Relaxed surfaces of O10Ba8CsK3 (P-3m1)

Miller indices refer to the conventional cell with roughly a = 7.9 Å, c = 18.3 Å. A slab's termination, or an adsorbate's site, needn't be the most stable one. Unless it was free, the lattice is the bulk crystal's, which may come from another functional.

A (0001) slab (16 Ba, 2 Cs, 6 K and 20 O atoms), relaxed in r2SCAN+rVV10:
44
Lattice="7.8641 0 0 -3.9321 6.8105 0 0 0 32.1549" pbc="T T F"
Cs 3.932 2.27 8.149
K 0 2.267 8.54
K -1.969 5.677 8.54
K 1.969 5.677 8.54
O 0 4.54 9.742
O 1.976 1.141 9.777
O 5.888 1.141 9.777
O 3.932 4.528 9.777
Ba 0 0 11.339
Ba 3.932 0.009 11.329
Ba 1.974 3.401 11.329
Ba 5.89 3.401 11.329
O 0 2.265 12.913
O 3.932 2.27 12.924
O -1.97 5.678 12.913
O 1.97 5.678 12.913
Ba 1.966 1.135 14.497
Ba 5.898 1.135 14.497
Ba 0 4.54 14.492
Ba 3.932 4.54 14.497
O 0 0 16.077
O 3.932 0 16.077
O -1.966 3.405 16.077
O 1.966 3.405 16.077
Ba 0 2.27 17.658
Ba 3.932 2.27 17.663
Ba -1.966 5.675 17.658
Ba 1.966 5.675 17.658
O 1.962 1.133 19.242
O 5.902 1.133 19.242
O 0 4.54 19.231
O 3.932 4.545 19.242
Ba 0 0 20.816
Ba -1.958 3.41 20.826
Ba 1.958 3.41 20.826
Ba 0 6.801 20.826
O 0 2.282 22.378
O 3.932 2.27 22.413
O -1.956 5.669 22.378
O 1.956 5.669 22.378
K 1.963 1.134 23.615
K 5.901 1.134 23.615
K 3.932 4.544 23.615
Cs 0 4.54 24.006

A (0001) slab (32 Ba, 4 Cs, 12 K and 40 O atoms), relaxed in r2SCAN+rVV10 with the first 48 atoms held:
88
Lattice="7.8641 0 0 -3.9321 6.8105 0 0 0 50.4949" pbc="T T F"
O 0 0 16.077
O 3.932 0 16.077
O -1.966 3.405 16.077
O 1.966 3.405 16.077
Ba 0 2.27 17.658
Ba 3.932 2.27 17.663
Ba -1.966 5.675 17.658
Ba 1.966 5.675 17.658
O 1.963 1.133 19.243
O 5.901 1.133 19.243
O 0 4.54 19.231
O 3.932 4.544 19.243
Ba 0 0 20.822
Ba -1.962 3.408 20.823
Ba 1.962 3.408 20.823
Ba 0 6.806 20.823
O 0 2.275 22.391
O 3.932 2.27 22.376
O -1.962 5.673 22.391
O 1.962 5.673 22.391
K 1.973 1.139 23.602
K 5.891 1.139 23.602
K 3.932 4.532 23.602
Cs 0 4.54 23.965
Cs 3.932 2.27 26.53
K 0 2.279 26.893
K -1.959 5.671 26.893
K 1.959 5.671 26.893
O 1.97 1.137 28.104
O 5.894 1.137 28.104
O 0 4.54 28.118
O 3.932 4.536 28.104
Ba 0 0 29.673
Ba 3.932 0.005 29.672
Ba 1.97 3.403 29.672
Ba 5.894 3.403 29.672
O 0 2.266 31.251
O 3.932 2.27 31.264
O -1.969 5.677 31.251
O 1.969 5.677 31.251
Ba 1.966 1.135 32.837
Ba 5.898 1.135 32.837
Ba 0 4.54 32.832
Ba 3.932 4.54 32.837
O 0 0 34.417
O 3.932 0 34.417
O -1.966 3.405 34.417
O 1.966 3.405 34.417
Cs 3.932 2.27 8.149
K 0 2.267 8.54
K -1.969 5.677 8.54
K 1.969 5.677 8.54
O 0 4.54 9.742
O 1.976 1.141 9.777
O 5.888 1.141 9.777
O 3.932 4.528 9.777
Ba 0 0 11.339
Ba 3.932 0.009 11.329
Ba 1.974 3.401 11.329
Ba 5.89 3.401 11.329
O 0 2.265 12.913
O 3.932 2.27 12.924
O -1.97 5.678 12.913
O 1.97 5.678 12.913
Ba 1.966 1.135 14.497
Ba 5.898 1.135 14.497
Ba 0 4.54 14.492
Ba 3.932 4.54 14.497
Ba 0 2.27 35.998
Ba 3.932 2.27 36.003
Ba -1.966 5.675 35.998
Ba 1.966 5.675 35.998
O 1.962 1.133 37.582
O 5.902 1.133 37.582
O 0 4.54 37.571
O 3.932 4.545 37.582
Ba 0 0 39.155
Ba -1.958 3.41 39.166
Ba 1.958 3.41 39.166
Ba 0 6.801 39.166
O 0 2.282 40.718
O -1.956 5.669 40.718
O 1.956 5.669 40.718
O 3.932 2.27 40.753
K 1.963 1.134 41.955
K 5.901 1.134 41.955
K 3.932 4.544 41.955
Cs 0 4.54 42.346
